Relaxed surfaces of MnB4 (Pnnm)

Miller indices refer to the conventional cell with roughly a = 4.6 Å, b = 5.3 Å, c = 2.9 Å. A slab's termination, or an adsorbate's site, needn't be the most stable one. Unless it was free, the lattice is the bulk crystal's, which may come from another functional.

A (101) slab with O added as an adsorbate (B24Mn6O), relaxed in RPBE with the first 16 atoms held:
31
Lattice="5.3847 0 0 0 5.498 0 0 0 20.4336" pbc="T T F"
B 1.735 2.682 5.989
B 0.958 5.431 5.989
B 3.336 2.398 6.225
B 4.741 5.148 6.225
Mn 0.018 1.682 6.629
Mn 2.675 4.431 6.629
B 2.003 1.06 6.781
B 0.689 3.809 6.781
B 3.669 0.788 6.998
B 4.408 3.537 6.997
B 0.984 1.37 8.4
B 1.708 4.119 8.4
B 4.683 1.087 8.583
B 3.395 3.836 8.583
Mn 2.692 0.436 8.967
Mn 0 3.185 8.967
B 1.983 2.537 9.356
B 0.699 5.282 9.355
B 3.672 2.262 9.525
B 4.401 5.006 9.538
B 1.718 0.095 10.891
B 0.963 2.831 10.961
B 4.687 2.565 11.07
B 3.377 5.305 11.127
Mn 2.718 1.941 11.292
Mn 5.376 4.688 11.33
B 2.058 3.984 11.691
B 0.716 1.242 11.764
B 3.649 3.68 11.914
B 4.35 0.974 12.041
O 0.011 0.717 12.973

A (101) slab with O added as an adsorbate (B24Mn6O), relaxed in RPBE with the first 16 atoms held:
31
Lattice="5.3847 0 0 0 5.498 0 0 0 20.4336" pbc="T T F"
B 1.735 2.682 5.989
B 0.958 5.431 5.989
B 3.336 2.398 6.225
B 4.741 5.148 6.225
Mn 0.018 1.682 6.629
Mn 2.675 4.431 6.629
B 2.003 1.06 6.781
B 0.689 3.809 6.781
B 3.669 0.788 6.998
B 4.408 3.537 6.997
B 0.984 1.37 8.4
B 1.708 4.119 8.4
B 4.683 1.087 8.583
B 3.395 3.836 8.583
Mn 2.692 0.436 8.967
Mn 0 3.185 8.967
B 1.987 2.534 9.374
B 0.699 5.29 9.358
B 4.403 5.002 9.525
B 3.681 2.243 9.568
B 1.701 0.097 10.958
B 0.969 2.794 11.001
B 3.376 5.273 11.035
B 4.695 2.578 11.101
Mn 5.368 4.672 11.293
Mn 2.718 1.912 11.355
B 0.575 1.197 11.665
B 2.053 4.003 11.676
B 3.665 3.718 11.879
B 4.378 0.782 12.351
O 3.526 1.23 13.24

A (101) slab with CO added as an adsorbate (B24CMn6O), relaxed in RPBE with the first 16 atoms held:
32
Lattice="5.3847 0 0 0 5.498 0 0 0 20.4336" pbc="T T F"
B 1.735 2.682 5.989
B 0.958 5.431 5.989
B 3.336 2.398 6.225
B 4.741 5.148 6.225
Mn 0.018 1.682 6.629
Mn 2.675 4.431 6.629
B 2.003 1.06 6.781
B 0.689 3.809 6.781
B 3.669 0.788 6.998
B 4.408 3.537 6.997
B 0.984 1.37 8.4
B 1.708 4.119 8.4
B 4.683 1.087 8.583
B 3.395 3.836 8.583
Mn 2.692 0.436 8.967
Mn 0 3.185 8.967
B 1.994 2.524 9.367
B 0.704 5.291 9.372
B 3.688 2.232 9.574
B 4.394 5 9.556
B 0.941 2.771 10.906
B 1.711 0.063 11.031
B 4.696 2.48 11.234
B 3.417 5.299 11.166
Mn 2.688 1.927 11.311
Mn 5.374 4.597 11.263
B 0.595 1.207 11.68
B 2.012 3.926 11.706
B 3.638 3.658 11.891
B 4.412 0.836 12.271
C 4.208 0.821 13.754
O 4.113 0.869 14.909

A (101) slab with CO added as an adsorbate (B24CMn6O), relaxed in RPBE with the first 16 atoms held:
32
Lattice="5.3847 0 0 0 5.498 0 0 0 20.4336" pbc="T T F"
B 1.735 2.682 5.989
B 0.958 5.431 5.989
B 3.336 2.398 6.225
B 4.741 5.148 6.225
Mn 0.018 1.682 6.629
Mn 2.675 4.431 6.629
B 2.003 1.06 6.781
B 0.689 3.809 6.781
B 3.669 0.788 6.998
B 4.408 3.537 6.997
B 0.984 1.37 8.4
B 1.708 4.119 8.4
B 4.683 1.087 8.583
B 3.395 3.836 8.583
Mn 2.692 0.436 8.967
Mn 0 3.185 8.967
B 1.986 2.534 9.36
B 0.699 5.285 9.362
B 3.683 2.252 9.537
B 4.4 4.999 9.534
B 1.68 0.078 10.9
B 0.978 2.825 10.933
B 3.349 5.268 11.116
B 4.677 2.591 11.211
Mn 2.731 1.891 11.277
Mn 5.353 4.655 11.304
B 2.041 3.991 11.734
B 4.407 0.902 11.857
B 0.702 1.22 11.928
B 3.629 3.709 12.021
C 1.186 1.451 13.369
O 1.406 1.555 14.501
